Relaxed structures from a DFT study of interstitial Cu at the 90° Shockley partial in Ge (Fd-3m)

They can include metastable forms and reference structures, such as a clean host or a free molecule. Learned potentials proposed many of the starting structures, and made any amorphous part.

The defect in the dipole's cell (CuGe576, charge +1), relaxed in r2SCAN:
577
Lattice="19.6782 -19.7375 0.0104 21.9969 19.7375 -0.0297 0 0 16.0607" pbc="T T T"
Ge 20.52 -16.855 0.013
Ge 22.799 -16.017 0.013
Ge 15.75 -13.559 0.007
Ge 22.702 -13.559 0.009
Ge 18.067 -12.731 0.014
Ge 24.98 -12.693 0.007
Ge 11.009 -10.302 0.018
Ge 18.026 -10.266 0.009
Ge 24.949 -10.251 0.003
Ge 20.348 -9.448 0.008
Ge 20.372 -6.987 0.008
Ge 27.264 -6.996 -0.006
Ge 15.731 -6.162 0.002
Ge 22.696 -6.165 0.003
Ge 29.574 -6.199 0.016
Ge 8.613 -6.147 0.009
Ge 29.593 -3.752 0.021
Ge 36.318 -3.771 -0.009
Ge 8.531 -3.67 -0.001
Ge 15.831 -3.691 0.003
Ge 22.795 -3.703 0.003
Ge 3.834 -2.878 0.021
Ge 18.203 -2.88 0.002
Ge 25.126 -2.881 -0.008
Ge 18.516 -0.426 0.009
Ge 1.141 0.416 0.029
Ge 20.849 0.419 -0.011
Ge 7.679 2.917 -0.005
Ge 21.145 2.871 0.001
Ge 14.358 3.021 0.017
Ge 30.582 3.599 -0.018
Ge 23.492 3.704 -0.001
Ge 37.888 3.719 -0.02
Ge 16.66 3.768 0.004
Ge 30.637 6.099 0.007
Ge 16.72 6.204 0.007
Ge 23.604 6.165 -0.001
Ge 32.993 6.925 -0.022
Ge 19.024 7.011 -0.001
Ge 25.945 6.975 -0.001
Ge 25.98 9.444 -0.002
Ge 12.16 9.46 -0.013
Ge 19.046 9.459 0.002
Ge 14.459 10.259 0.025
Ge 21.351 10.283 -0.007
Ge 28.314 10.259 0.009
Ge 21.318 12.739 -0.009
Ge 28.291 12.738 -0.004
Ge 16.717 13.524 -0.005
Ge 23.622 13.564 -0.011
Ge 23.528 16.024 -0.013
Ge 18.903 16.833 -0.014
Ge 3.505 -0.414 0.081
Ge 7.955 0.449 0.072
Ge 14.433 12.694 0.058
Ge 31.919 -3.025 0.153
Ge 13.925 0.643 0.275
Ge 32.374 -0.645 0.612
Ge 11.606 0.65 1.305
Ge 34.862 -0.59 1.717
Ge 11.045 3.002 1.842
Ge 12.198 -6.086 1.943
Ge 12.233 -3.579 1.875
Ge 28.7 -0.485 1.948
Ge 24.328 0.406 1.937
Ge 8.72 7.068 1.938
Ge 17.072 -16.85 2.023
Ge 19.363 -16.012 2.024
Ge 19.245 -13.556 2.018
Ge 26.129 -13.526 1.999
Ge 14.511 -12.813 2.018
Ge 21.546 -12.731 2.015
Ge 14.499 -10.308 2.01
Ge 21.505 -10.275 2.012
Ge 28.378 -10.247 1.983
Ge 16.841 -9.47 2.02
Ge 30.692 -9.493 2.003
Ge 9.838 -9.441 2.025
Ge 23.807 -9.443 2.013
Ge 30.68 -7.074 2.011
Ge 16.871 -6.988 2.022
Ge 23.826 -6.993 2.011
Ge 9.845 -6.93 2.012
Ge 19.217 -6.173 2.018
Ge 26.135 -6.18 2.004
Ge 5.037 -3.689 2.034
Ge 19.32 -3.705 2.021
Ge 26.211 -3.73 2.005
Ge 35.192 -3.008 2.024
Ge 21.669 -2.877 2.009
Ge 28.524 -2.943 2.043
Ge 7.359 -2.828 2.044
Ge 14.677 -2.817 1.988
Ge 21.956 -0.421 1.99
Ge 17.488 0.425 2.039
Ge 39.388 0.424 1.982
Cu 33.295 1.239 2.008
Ge 4.274 2.886 2.015
Ge 17.715 2.882 2.015
Ge 24.646 2.858 1.994
Ge 34.299 3.506 1.994
Ge 27.039 3.648 1.989
Ge 20.036 3.708 2.011
Ge 6.517 3.769 1.98
Ge 13.274 3.9 1.998
Ge 34.148 6.045 1.99
Ge 27.12 6.129 1.996
Ge 20.142 6.166 2.007
Ge 13.3 6.305 2.011
Ge 29.482 6.92 2.038
Ge 15.609 7.037 2.014
Ge 22.462 6.996 2.005
Ge 29.506 9.426 2.014
Ge 15.612 9.465 2.026
Ge 22.498 9.458 2.004
Ge 17.903 10.285 2.009
Ge 24.82 10.28 2.002
Ge 17.867 12.73 2.009
Ge 24.797 12.747 2.001
Ge 20.156 13.554 2
Ge 27.117 13.58 2.003
Ge 20.06 16.003 1.991
Ge 22.337 16.847 1.993
Ge 22.033 19.31 2.001
Ge 32.97 -6.28 2.105
Ge 15.176 -0.386 2.085
Ge 4.678 0.434 2.088
Ge 31.511 2.792 2.125
Ge 32.935 -3.852 2.183
Ge 7.091 -0.356 2.197
Ge 30.974 0.323 2.44
Ge 11.742 -0.357 3.607
Ge 11.132 -2.766 3.91
Ge 38.233 -0.443 3.947
Ge 35.833 0.368 3.866
Ge 9.891 3.855 3.862
Ge 9.876 6.279 3.922
Ge 20.528 -16.85 4.034
Ge 22.805 -16.009 4.033
Ge 15.744 -13.575 4.025
Ge 22.697 -13.559 4.024
Ge 18.063 -12.743 4.023
Ge 24.983 -12.729 4.018
Ge 11.008 -10.31 4.025
Ge 18.027 -10.279 4.022
Ge 24.94 -10.286 4.016
Ge 20.348 -9.458 4.02
Ge 27.232 -9.469 3.999
Ge 13.336 -9.435 4.009
Ge 20.374 -6.998 4.019
Ge 27.228 -7.043 4.011
Ge 13.351 -6.928 3.985
Ge 29.538 -6.313 4.016
Ge 22.693 -6.168 4.018
Ge 8.684 -6.059 4.031
Ge 15.713 -6.133 4.027
Ge 29.553 -3.909 4.034
Ge 15.786 -3.65 4.035
Ge 22.79 -3.712 4.014
Ge 8.672 -3.536 4.024
Ge 3.804 -2.888 4.032
Ge 18.179 -2.864 4.03
Ge 25.111 -2.889 4.011
Ge 3.485 -0.424 4.037
Ge 25.323 -0.432 3.989
Ge 1.16 0.425 4.012
Ge 20.866 0.417 4.034
Ge 27.635 0.38 3.958
Ge 28.128 2.813 4.047
Ge 35.561 2.841 4.017
Ge 14.294 2.909 3.981
Ge 21.158 2.872 4.014
Ge 7.627 3.017 4.015
Ge 16.605 3.714 4.018
Ge 23.506 3.7 4.004
Ge 37.87 3.701 4.006
Ge 16.698 6.167 4.02
Ge 23.616 6.168 4.006
Ge 32.994 6.911 4.019
Ge 19.006 6.987 4.013
Ge 25.961 6.981 4.003
Ge 12.162 7.074 4.015
Ge 19.036 9.439 4.012
Ge 12.154 9.493 4.022
Ge 26 9.461 4.004
Ge 14.467 10.248 4.041
Ge 21.339 10.271 4.013
Ge 28.338 10.294 4.013
Ge 21.308 12.728 4.01
Ge 28.339 12.791 4.005
Ge 16.718 13.534 4.022
Ge 23.61 13.553 4.006
Ge 23.508 16.01 4
Ge 18.915 16.843 4
Ge 36.337 -3.755 4.051
Ge 18.495 -0.41 4.086
Ge 14.034 0.446 4.064
Ge 30.632 6.089 4.087
Ge 14.451 12.671 4.078
Ge 31.78 -3.01 4.2
Ge 30.565 3.587 4.221
Ge 8.054 0.628 4.301
Ge 31.207 -0.665 4.741
Ge 10.363 0.64 5.342
Ge 28.892 -0.654 5.762
Ge 10.925 2.982 5.87
Ge 17.052 -16.861 6.049
Ge 19.348 -16.024 6.044
Ge 19.233 -13.566 6.037
Ge 26.127 -13.511 6.04
Ge 14.561 -12.74 6.03
Ge 21.536 -12.741 6.034
Ge 14.53 -10.262 6.015
Ge 21.494 -10.285 6.031
Ge 28.385 -10.259 6.002
Ge 23.797 -9.459 6.023
Ge 30.685 -9.463 6.038
Ge 9.838 -9.449 6.036
Ge 16.863 -9.447 6.027
Ge 16.89 -6.978 6.023
Ge 23.812 -7.013 6.026
Ge 30.677 -7.043 6.047
Ge 9.845 -6.942 6.033
Ge 19.231 -6.168 6.026
Ge 26.116 -6.21 6.019
Ge 12.193 -6.094 6.01
Ge 26.167 -3.774 6.024
Ge 5.019 -3.712 6.028
Ge 19.336 -3.706 6.025
Ge 12.221 -3.59 5.984
Ge 28.468 -3.032 6.015
Ge 21.682 -2.875 6.024
Ge 35.169 -2.921 6.037
Ge 7.321 -2.825 6.02
Ge 34.898 -0.455 5.953
Ge 21.971 -0.422 6.036
Ge 24.302 0.423 6.019
Ge 39.379 0.414 5.958
Ge 4.279 2.899 6.03
Ge 17.702 2.875 6.029
Ge 24.617 2.875 6.026
Ge 13.234 3.744 5.998
Ge 20.032 3.7 6.02
Ge 26.985 3.69 6.034
Ge 34.331 3.671 6.033
Ge 6.528 3.792 6.044
Ge 34.238 6.144 6.02
Ge 13.268 6.19 6.006
Ge 20.14 6.162 6.02
Ge 27.102 6.159 6.024
Ge 8.735 7.046 5.957
Ge 15.574 6.992 6.028
Ge 22.464 6.985 6.016
Ge 15.594 9.433 6.045
Ge 22.498 9.447 6.017
Ge 29.495 9.455 6.031
Ge 17.894 10.254 6.019
Ge 24.82 10.266 6.014
Ge 17.869 12.698 6.017
Ge 24.791 12.733 6.011
Ge 20.151 13.555 6.016
Ge 27.109 13.56 6.011
Ge 20.065 16.011 6.015
Ge 22.346 16.85 6.01
Ge 22.06 19.317 5.988
Ge 32.976 -6.27 6.091
Ge 32.953 -3.849 6.148
Ge 14.632 -2.816 6.068
Ge 6.809 -0.386 6.13
Ge 4.507 0.431 6.069
Ge 17.316 0.43 6.096
Ge 29.456 6.968 6.06
Ge 14.891 -0.347 6.203
Ge 32.008 2.796 6.153
Ge 32.617 0.384 6.425
Ge 10.233 -0.391 7.62
Ge 10.853 -2.804 7.916
Ge 27.928 0.345 7.855
Ge 36.045 0.381 7.927
Ge 9.895 3.842 7.911
Ge 22.801 -16.017 8.048
Ge 15.743 -13.563 8.044
Ge 22.702 -13.559 8.041
Ge 18.061 -12.735 8.045
Ge 24.98 -12.693 8.038
Ge 11.01 -10.296 8.047
Ge 18.024 -10.269 8.041
Ge 24.949 -10.251 8.034
Ge 13.347 -9.455 8.025
Ge 20.346 -9.45 8.039
Ge 27.25 -9.434 8.009
Ge 13.378 -6.966 8.001
Ge 20.372 -6.988 8.039
Ge 27.266 -6.995 8.026
Ge 15.732 -6.16 8.033
Ge 22.696 -6.164 8.035
Ge 29.573 -6.195 8.049
Ge 8.614 -6.147 8.039
Ge 36.325 -3.795 8.017
Ge 8.531 -3.67 8.028
Ge 15.831 -3.69 8.034
Ge 22.796 -3.703 8.036
Ge 18.203 -2.879 8.033
Ge 25.126 -2.879 8.028
Ge 18.515 -0.426 8.041
Ge 25.505 -0.434 7.96
Ge 38.349 -0.437 7.987
Ge 20.847 0.42 8.022
Ge 28.204 2.812 7.987
Ge 35.538 2.82 8.039
Ge 7.68 2.917 8.025
Ge 21.143 2.873 8.034
Ge 14.357 3.021 8.046
Ge 23.488 3.705 8.035
Ge 37.84 3.709 8.029
Ge 16.659 3.768 8.033
Ge 30.65 6.091 8.044
Ge 16.719 6.204 8.036
Ge 23.604 6.166 8.03
Ge 9.868 6.263 7.966
Ge 33 6.937 8.022
Ge 12.166 7.037 8.009
Ge 19.023 7.012 8.028
Ge 25.945 6.977 8.033
Ge 25.98 9.446 8.029
Ge 12.16 9.457 8.017
Ge 19.045 9.46 8.031
Ge 21.35 10.283 8.024
Ge 28.313 10.262 8.041
Ge 21.317 12.739 8.023
Ge 28.29 12.739 8.026
Ge 16.72 13.509 8.017
Ge 23.621 13.564 8.02
Ge 23.528 16.024 8.02
Ge 18.898 16.834 8.017
Ge 20.523 -16.855 8.052
Ge 29.606 -3.75 8.058
Ge 3.834 -2.878 8.052
Ge 3.506 -0.415 8.115
Ge 1.143 0.416 8.068
Ge 7.956 0.448 8.102
Ge 30.619 3.588 8.072
Ge 14.459 10.255 8.054
Ge 14.434 12.686 8.088
Ge 31.916 -2.987 8.184
Ge 13.925 0.643 8.305
Ge 32.484 -0.646 8.705
Ge 11.606 0.649 9.335
Ge 34.793 -0.63 9.752
Ge 12.234 -3.578 9.905
Ge 11.046 3.002 9.872
Ge 19.242 -13.557 10.049
Ge 26.129 -13.526 10.029
Ge 14.51 -12.795 10.049
Ge 21.544 -12.731 10.046
Ge 14.505 -10.298 10.041
Ge 21.505 -10.274 10.042
Ge 28.378 -10.249 10.013
Ge 30.691 -9.496 10.033
Ge 23.808 -9.439 10.043
Ge 30.682 -7.078 10.039
Ge 23.832 -6.988 10.042
Ge 9.845 -6.928 10.043
Ge 19.219 -6.17 10.048
Ge 26.141 -6.17 10.034
Ge 12.199 -6.084 9.974
Ge 26.23 -3.717 10.036
Ge 35.221 -3.018 10.042
Ge 21.669 -2.875 10.041
Ge 14.677 -2.816 10.018
Ge 28.797 -0.451 9.986
Ge 21.958 -0.42 10.021
Ge 24.329 0.408 9.969
Ge 39.374 0.419 10.018
Ge 4.279 2.885 10.045
Ge 17.713 2.883 10.046
Ge 24.652 2.86 10.024
Ge 34.178 3.533 10.03
Ge 27.047 3.648 10.019
Ge 20.032 3.711 10.042
Ge 6.521 3.769 10.011
Ge 13.274 3.899 10.028
Ge 27.125 6.129 10.026
Ge 34.164 6.053 10.022
Ge 20.14 6.169 10.038
Ge 13.3 6.304 10.041
Ge 15.608 7.036 10.045
Ge 22.46 6.997 10.036
Ge 8.72 7.068 9.968
Ge 29.507 9.428 10.044
Ge 22.497 9.458 10.035
Ge 17.903 10.283 10.04
Ge 24.819 10.281 10.033
Ge 17.866 12.727 10.039
Ge 24.796 12.747 10.031
Ge 20.154 13.555 10.031
Ge 27.117 13.58 10.034
Ge 20.056 16.005 10.023
Ge 22.334 16.846 10.024
Ge 22.023 19.308 10.033
Ge 17.058 -16.854 10.054
Ge 19.352 -16.014 10.055
Ge 16.843 -9.463 10.05
Ge 9.839 -9.437 10.056
Ge 16.874 -6.983 10.053
Ge 32.969 -6.283 10.132
Ge 5.037 -3.689 10.066
Ge 19.322 -3.703 10.052
Ge 28.542 -2.913 10.071
Ge 7.36 -2.829 10.074
Ge 15.175 -0.385 10.116
Ge 4.682 0.434 10.119
Ge 17.487 0.426 10.07
Ge 31.715 2.763 10.143
Ge 29.488 6.923 10.067
Ge 15.612 9.463 10.057
Ge 32.957 -3.861 10.189
Ge 7.094 -0.358 10.228
Ge 31.091 0.358 10.425
Ge 11.742 -0.358 11.638
Ge 11.132 -2.767 11.941
Ge 35.762 0.353 11.853
Ge 9.892 3.854 11.893
Ge 15.735 -13.583 12.05
Ge 24.984 -12.728 12.047
Ge 24.941 -10.285 12.045
Ge 20.346 -9.46 12.05
Ge 27.232 -9.467 12.028
Ge 13.337 -9.429 12.039
Ge 20.375 -6.999 12.049
Ge 27.231 -7.041 12.039
Ge 13.352 -6.924 12.016
Ge 29.541 -6.311 12.042
Ge 22.694 -6.167 12.047
Ge 22.795 -3.71 12.043
Ge 25.116 -2.885 12.037
Ge 25.341 -0.429 12.013
Ge 38.18 -0.439 11.967
Ge 1.162 0.424 12.037
Ge 27.655 0.383 11.963
Ge 35.497 2.823 12.007
Ge 14.293 2.909 12.013
Ge 21.157 2.873 12.043
Ge 7.628 3.016 12.045
Ge 16.604 3.714 12.05
Ge 23.504 3.701 12.03
Ge 37.821 3.686 12.019
Ge 23.616 6.168 12.035
Ge 9.876 6.277 11.952
Ge 33 6.925 12.038
Ge 19.005 6.989 12.045
Ge 25.961 6.982 12.029
Ge 12.162 7.072 12.046
Ge 19.034 9.442 12.045
Ge 26 9.462 12.034
Ge 21.338 10.272 12.043
Ge 28.339 10.296 12.042
Ge 21.307 12.728 12.04
Ge 28.339 12.792 12.035
Ge 23.609 13.553 12.036
Ge 23.506 16.01 12.03
Ge 18.905 16.847 12.029
Ge 20.532 -16.851 12.056
Ge 22.807 -16.008 12.059
Ge 22.698 -13.559 12.053
Ge 18.055 -12.75 12.053
Ge 11.009 -10.303 12.057
Ge 18.024 -10.283 12.051
Ge 8.684 -6.059 12.062
Ge 15.713 -6.131 12.057
Ge 29.565 -3.907 12.053
Ge 36.337 -3.77 12.074
Ge 15.786 -3.649 12.065
Ge 8.673 -3.537 12.055
Ge 3.804 -2.889 12.062
Ge 18.179 -2.863 12.06
Ge 3.486 -0.424 12.065
Ge 18.494 -0.409 12.117
Ge 14.034 0.447 12.095
Ge 20.864 0.418 12.063
Ge 28.157 2.813 12.065
Ge 30.644 6.085 12.108
Ge 16.697 6.168 12.052
Ge 12.154 9.491 12.052
Ge 14.466 10.245 12.072
Ge 14.45 12.667 12.105
Ge 16.718 13.526 12.057
Ge 31.794 -3.01 12.205
Ge 30.603 3.581 12.172
Ge 8.056 0.627 12.331
Ge 31.226 -0.659 12.719
Ge 10.364 0.64 13.374
Ge 28.911 -0.65 13.767
Ge 10.925 2.982 13.902
Ge 17.052 -16.864 14.048
Ge 14.53 -10.262 14.043
Ge 28.385 -10.259 14.031
Ge 26.119 -6.207 14.047
Ge 12.192 -6.094 14.041
Ge 26.173 -3.771 14.049
Ge 12.221 -3.59 14.016
Ge 28.476 -3.025 14.031
Ge 34.892 -0.454 13.979
Ge 24.304 0.423 14.038
Ge 39.374 0.41 13.962
Ge 24.619 2.875 14.048
Ge 13.234 3.745 14.03
Ge 20.032 3.701 14.05
Ge 26.988 3.69 14.04
Ge 34.238 6.144 14.038
Ge 13.268 6.19 14.038
Ge 27.102 6.158 14.048
Ge 8.735 7.046 13.987
Ge 22.464 6.985 14.045
Ge 22.498 9.447 14.047
Ge 24.82 10.266 14.044
Ge 24.791 12.733 14.041
Ge 20.15 13.556 14.045
Ge 27.109 13.56 14.042
Ge 20.061 16.012 14.04
Ge 22.344 16.851 14.039
Ge 22.056 19.317 14.008
Ge 19.348 -16.025 14.06
Ge 19.233 -13.566 14.064
Ge 26.127 -13.511 14.069
Ge 14.561 -12.74 14.056
Ge 21.536 -12.741 14.063
Ge 21.495 -10.285 14.061
Ge 23.798 -9.458 14.052
Ge 30.685 -9.463 14.068
Ge 9.838 -9.449 14.067
Ge 16.863 -9.447 14.056
Ge 16.89 -6.978 14.053
Ge 23.813 -7.011 14.055
Ge 30.677 -7.043 14.074
Ge 9.845 -6.942 14.066
Ge 32.976 -6.272 14.118
Ge 19.231 -6.168 14.055
Ge 5.019 -3.712 14.058
Ge 19.336 -3.706 14.054
Ge 21.682 -2.875 14.051
Ge 35.169 -2.918 14.058
Ge 7.321 -2.825 14.05
Ge 14.632 -2.815 14.099
Ge 21.973 -0.422 14.062
Ge 4.508 0.431 14.097
Ge 17.316 0.43 14.126
Ge 4.28 2.899 14.058
Ge 17.702 2.875 14.059
Ge 34.328 3.67 14.051
Ge 6.528 3.792 14.073
Ge 20.14 6.163 14.051
Ge 15.573 6.993 14.06
Ge 29.455 6.968 14.074
Ge 15.594 9.434 14.077
Ge 29.495 9.455 14.058
Ge 17.893 10.257 14.055
Ge 17.867 12.702 14.054
Ge 32.955 -3.849 14.16
Ge 6.81 -0.386 14.159
Ge 14.891 -0.347 14.234
Ge 32.001 2.805 14.152
Ge 32.603 0.395 14.417
Ge 10.232 -0.39 15.651
Ge 10.853 -2.804 15.947
Ge 27.921 0.345 15.856
Ge 36.084 0.388 15.919
Ge 9.894 3.843 15.942
Ge 27.251 -9.435 16.039
Ge 13.377 -6.969 16.032
Ge 25.498 -0.436 15.983
Ge 38.377 -0.439 16.005
Ge 28.177 2.813 16.007
Ge 35.6 2.829 16.026
Ge 9.868 6.265 15.996
Ge 12.166 7.039 16.04
Ge 13.346 -9.46 16.054
